Relaxed point defects in Bi2Ge2O7 (C2/m)

Each is one defect in a periodic cell, named by the atoms that it adds and removes. Nearby atoms may have rearranged, and its site needn't be the most stable one. Unless it was free, the lattice is the bulk crystal's, which may come from another functional.

One O vacancy (Bi12Ge12O41, charge +2), loosely relaxed in r2SCAN:
65
Lattice="1.7262 0 -9.718 0.8631 -9.1016 -4.859 -10.9853 -4.5508 -0.1184" pbc="T T T"
O -2.877 -10.596 -13.519
O -0.369 -9.135 -13.438
O -6.874 -12.159 -13.277
O -5.114 -9.35 -12.583
Ge -3.336 -9.179 -12.571
Ge -6.757 -9.083 -11.926
Ge 0.182 -9.106 -11.751
O 2.032 -9.068 -11.673
O -7.029 -7.574 -11.067
O -2.526 -9.072 -11.005
O -3.762 -6.032 -10.966
O 1.167 -4.688 -11.006
O -0.11 -7.59 -10.917
O -7.075 -10.424 -10.823
Bi -9.226 -7.395 -9.965
Bi -5.578 -11.922 -9.94
Bi -1.869 -1.901 -9.887
Bi -9.203 -11.008 -9.813
Bi -1.947 -7.211 -9.664
Bi -5.597 -6.323 -9.723
O -4.416 -10.603 -8.749
O -4.066 -7.778 -8.671
O -7.323 -12.101 -8.579
O -8.557 -9.145 -8.617
O -0.136 -3.086 -8.591
O -1.302 -9 -8.508
O -7.807 -6.048 -8.483
O -0.079 -6.042 -8.528
O -5.038 -4.424 -8.487
Ge -8.427 -4.55 -7.975
Ge -4.503 -9.168 -7.689
O 1.372 -9.019 -7.741
O -2.314 -4.798 -7.708
Ge -0.534 -4.55 -7.694
Ge -0.281 -9.042 -7.054
Ge -3.955 -4.508 -7.069
Ge -7.872 -9.103 -6.979
O -6.081 -8.968 -6.896
O -3.355 -9.263 -6.323
O -8.29 -10.611 -6.166
O -0.654 -7.613 -6.085
O -4.435 -5.936 -6.139
O 0.15 -4.459 -6.051
O -4.159 -3.045 -6.126
O -1.002 -1.53 -6.061
O -8.259 -7.659 -6.044
Bi -2.699 -7.36 -5.058
Bi -6.441 -11.746 -4.882
Bi -10.092 -7.177 -4.874
Bi -6.273 -6.536 -4.884
Bi 0.805 -6.234 -4.841
Bi -2.785 -1.816 -4.787
O -4.757 -7.672 -3.764
O -1.382 -6 -3.753
O -8.245 -5.913 -3.837
O -5.651 -4.631 -3.757
O -9.525 -9.017 -3.662
O -1.199 -3.142 -3.661
Ge -8.685 -4.488 -2.886
Ge -1.615 -4.585 -2.736
Ge -5.033 -4.552 -2.102
O -3.249 -4.381 -2.025
O -5.496 -3.063 -1.261
O -8.098 -4.483 -1.215
O -1.473 -1.366 -1.212

One O vacancy (Bi12Ge12O41, charge +1, atomic moments summing to 0.7 μB), loosely relaxed in r2SCAN:
65
Lattice="1.7262 0 -9.718 0.8631 -9.1016 -4.859 -10.9853 -4.5508 -0.1184" pbc="T T T"
O -2.967 -10.623 -13.553
O -0.441 -9.161 -13.426
Ge -3.474 -9.248 -12.552
O -5.209 -9.567 -12.218
Ge -6.958 -9.226 -11.949
Ge 0.388 -9.238 -11.852
O -7.496 -10.774 -11.267
O -2.602 -9.221 -11.005
O 0.116 -7.718 -11.013
O -3.523 -5.887 -11.034
O -7.217 -7.828 -10.923
O 1.055 -4.554 -10.897
Bi -5.6 -11.761 -9.877
Bi -5.532 -6.367 -9.875
Bi -1.811 -1.821 -9.853
Bi -9.211 -7.342 -9.752
Bi -1.927 -7.34 -9.837
Bi 1.701 -6.444 -9.696
O -7.506 -12.124 -8.656
O -7.455 -5.967 -8.687
O -3.931 -10.557 -8.572
O -8.58 -9.182 -8.573
O -3.894 -7.623 -8.623
O -0.4 -6.021 -8.598
O -4.752 -4.617 -8.625
O -1.306 -9.104 -8.514
O -0.286 -3.13 -8.496
Ge -4.262 -9.076 -7.685
Ge -8.028 -4.593 -7.72
Ge -0.686 -4.602 -7.606
O 1.282 -8.62 -7.307
O -5.972 -9.092 -7.247
O 1.263 -0.512 -7.235
Ge -7.726 -9.149 -7.003
Ge -0.433 -8.967 -6.964
Ge -4.1 -4.606 -6.971
O -2.319 -4.578 -6.903
O -3.32 -9.057 -6.166
O -8.086 -7.638 -6.169
O -7.105 -4.539 -6.189
O -4.534 -3.099 -6.174
O -8.08 -10.59 -6.053
O -4.556 -6.08 -6.106
O 0.338 -4.636 -6.124
O -0.947 -1.544 -6.057
O -0.895 -7.506 -6.047
Bi -10.099 -7.207 -5.026
Bi -6.35 -11.838 -4.867
Bi -2.863 -7.266 -4.861
Bi -6.505 -6.365 -4.913
Bi 0.785 -6.331 -4.858
Bi -2.819 -1.92 -4.839
O -9.485 -9.05 -3.809
O -5.814 -4.448 -3.772
O -4.931 -7.759 -3.73
O -8.571 -5.943 -3.71
O -1.165 -5.859 -3.743
O -0.975 -2.964 -3.61
Ge -8.838 -4.429 -2.844
Ge -1.472 -4.423 -2.76
O -3.231 -4.105 -2.503
Ge -4.977 -4.403 -2.209
O -7.968 -4.502 -1.294
O -5.498 -2.963 -1.29
O -1.499 -1.315 -1.127

One O vacancy (Bi12Ge12O41), loosely relaxed in r2SCAN:
65
Lattice="1.7262 0 -9.718 0.8631 -9.1016 -4.859 -10.9853 -4.5508 -0.1184" pbc="T T T"
O -2.979 -10.628 -13.538
O -0.437 -9.165 -13.418
Ge -3.482 -9.243 -12.556
O -5.223 -9.535 -12.215
Ge 0.478 -9.251 -11.879
Ge -6.972 -9.193 -11.939
O -7.503 -10.712 -11.202
O -2.63 -9.226 -10.995
O 0.162 -7.739 -11.019
O -3.468 -5.885 -11.029
O -7.239 -7.784 -10.927
O 1.054 -4.525 -10.881
Bi -5.632 -11.8 -9.914
Bi -1.935 -7.347 -9.858
Bi -5.573 -6.382 -9.851
Bi -1.825 -1.828 -9.84
Bi -9.182 -7.279 -9.67
Bi 1.677 -6.413 -9.705
O -7.524 -12.124 -8.659
O -3.915 -10.569 -8.574
O -8.575 -9.164 -8.556
O -3.887 -7.634 -8.618
O -7.406 -6.035 -8.63
O -0.435 -6 -8.602
O -4.732 -4.625 -8.636
O -1.31 -9.114 -8.51
O -0.296 -3.11 -8.485
Ge -7.963 -4.419 -7.896
Ge -4.25 -9.094 -7.688
Ge -0.695 -4.583 -7.6
O -9.662 -5.102 -7.432
O 1.271 -8.621 -7.282
O -5.964 -9.116 -7.247
Ge -7.715 -9.169 -6.992
Ge -0.45 -8.972 -6.955
Ge -4.102 -4.602 -6.978
O -2.324 -4.535 -6.895
O -3.327 -9.064 -6.157
O -7.116 -4.536 -6.225
O -4.54 -3.094 -6.186
O -8.089 -10.618 -6.056
O -8.087 -7.685 -6.128
O -4.544 -6.076 -6.111
O 0.331 -4.619 -6.127
O -0.931 -1.524 -6.061
O -0.914 -7.511 -6.045
Bi -6.545 -6.311 -4.974
Bi -6.384 -11.857 -4.856
Bi 0.783 -6.344 -4.85
Bi 0.873 -2.656 -4.932
Bi -2.822 -1.923 -4.853
Bi -2.88 -7.273 -4.836
O -9.498 -9.053 -3.797
O -5.816 -4.449 -3.765
O -4.923 -7.759 -3.731
O -8.587 -5.934 -3.718
O -1.175 -5.854 -3.721
O -0.97 -2.956 -3.618
Ge -8.852 -4.427 -2.844
Ge -1.462 -4.407 -2.748
O -3.224 -4.074 -2.519
Ge -4.966 -4.399 -2.207
O -7.976 -4.513 -1.296
O -5.497 -2.975 -1.277
O -1.504 -1.319 -1.116

Ga in place of one Ge atom (Bi12GaGe11O42, charge -1), loosely relaxed in r2SCAN:
66
Lattice="1.7262 0 -9.718 0.8631 -9.1016 -4.859 -10.9853 -4.5508 -0.1184" pbc="T T T"
O -6.508 -12.067 -13.513
O -3.274 -10.506 -13.418
O -0.539 -9.009 -13.346
O 2.152 -8.956 -12.554
Ge -3.478 -9.035 -12.492
O -5.167 -8.769 -11.964
Ge -6.927 -9.065 -11.901
Ge 0.515 -9.013 -11.899
O -7.296 -10.549 -11.031
O -2.533 -9.142 -10.981
O -7.406 -7.62 -11.005
O 0.077 -7.589 -10.94
O -3.374 -5.961 -10.949
O 0.991 -4.474 -10.92
Bi -9.243 -7.166 -9.766
Bi -5.606 -6.411 -9.848
Bi -5.65 -11.844 -9.739
Bi -1.93 -7.316 -9.73
Bi 1.676 -6.315 -9.749
Bi -1.975 -1.829 -9.634
O -7.436 -6.069 -8.666
O -7.771 -12.277 -8.638
O -3.722 -10.621 -8.587
O -1.175 -9.208 -8.565
O -8.642 -9.045 -8.623
O -0.322 -5.985 -8.561
O -4.919 -4.563 -8.619
O -3.913 -7.694 -8.536
O -0.256 -3.092 -8.47
Ga -7.838 -4.511 -7.769
Ge -4.232 -9.196 -7.683
O -6.003 -9.486 -7.608
Ge -0.666 -4.558 -7.592
Ge -7.695 -9.165 -7.12
O -2.391 -4.418 -7.128
Ge -4.178 -4.53 -7.007
Ge -0.517 -9.186 -6.919
O -8.152 -10.593 -6.196
O -7.945 -7.708 -6.183
O -3.521 -9.108 -6.054
O -0.92 -7.68 -6.109
O -4.562 -6.01 -6.128
O 0.25 -4.652 -6.075
O -7.125 -4.519 -6.069
O -4.601 -3.076 -6.098
O -0.68 -1.356 -6.08
Bi -10.074 -7.321 -5.09
Bi -6.449 -11.823 -5.03
Bi -2.745 -1.891 -4.959
Bi -10.051 -11.049 -4.934
Bi -2.809 -7.222 -4.878
Bi -6.478 -6.326 -4.907
O -9.396 -9.145 -3.796
O -8.576 -6.06 -3.759
O -4.764 -7.601 -3.694
O -0.941 -3.04 -3.695
O -0.978 -6.032 -3.647
O -5.893 -4.524 -3.626
O -3.181 -4.544 -2.975
Ge -8.926 -4.617 -2.818
Ge -1.396 -4.521 -2.847
Ge -4.8 -4.535 -2.212
O -10.572 -4.692 -2.114
O -7.897 -4.61 -1.36
O -5.071 -3.088 -1.266
O -1.868 -1.542 -1.197

Ga in place of one Ge atom (Bi12GaGe11O42, charge +1), loosely relaxed in r2SCAN:
66
Lattice="1.7262 0 -9.718 0.8631 -9.1016 -4.859 -10.9853 -4.5508 -0.1184" pbc="T T T"
O -6.847 -12.751 -13.755
O -2.984 -10.516 -13.44
O -0.282 -9.196 -13.383
O -5.106 -8.875 -12.616
Ge -3.33 -9.045 -12.526
Ge -6.785 -8.981 -12.006
Ge 0.253 -9.189 -11.684
O -7.1 -10.548 -11.249
O -7.16 -7.597 -10.994
O 1.146 -4.497 -10.982
O -2.7 -9.056 -10.869
O -0.141 -7.651 -10.911
O -3.776 -6.07 -10.938
Bi -5.637 -11.95 -9.961
Bi -9.192 -11.007 -9.971
Bi 1.69 -2.75 -9.792
Bi -1.952 -1.863 -9.754
Bi -5.592 -6.326 -9.724
Bi -1.935 -7.205 -9.634
O -7.927 -5.124 -8.974
O -8.467 -9.186 -8.756
O -7.567 -12.219 -8.69
O -4.354 -10.48 -8.587
O -3.984 -7.609 -8.564
O -0.167 -3.154 -8.559
O -0.009 -6.091 -8.528
O -4.88 -4.52 -8.547
O -1.344 -9.011 -8.428
Ge -0.517 -4.631 -7.663
Ge -4.449 -9.026 -7.615
O -2.289 -4.855 -7.602
Ga -8.281 -5.375 -7.162
Ge -7.842 -8.925 -7.123
Ge -0.302 -9.138 -6.983
O -6.089 -8.588 -7.028
Ge -3.964 -4.601 -7.015
O -8.44 -7.267 -6.667
O 1.136 -0.115 -6.502
O -3.422 -9.168 -6.151
O -6.876 -4.816 -6.166
O -8.162 -10.295 -6.074
O -4.295 -3.117 -6.128
O -0.48 -7.694 -6
O -4.302 -5.999 -5.991
O 0.183 -4.544 -6.029
O -1.178 -1.58 -6.048
Bi -6.506 -11.869 -4.874
Bi -10.082 -10.855 -4.893
Bi -2.656 -7.339 -4.914
Bi -6.261 -6.482 -4.841
Bi 0.69 -2.594 -4.796
Bi -2.99 -1.776 -4.749
O -9.526 -8.908 -3.756
O -8.305 -6.074 -3.849
O -5.715 -4.626 -3.71
O -1.265 -3.114 -3.712
O -4.472 -7.565 -3.598
O -1.196 -5.989 -3.627
Ge -8.736 -4.628 -2.95
O 0.475 -0.347 -2.756
Ge -1.608 -4.534 -2.73
Ge -5.062 -4.571 -2.066
O -3.268 -4.496 -2.068
O -7.881 -4.527 -1.392
O -5.48 -3.088 -1.198
O -1.615 -1.503 -1.23
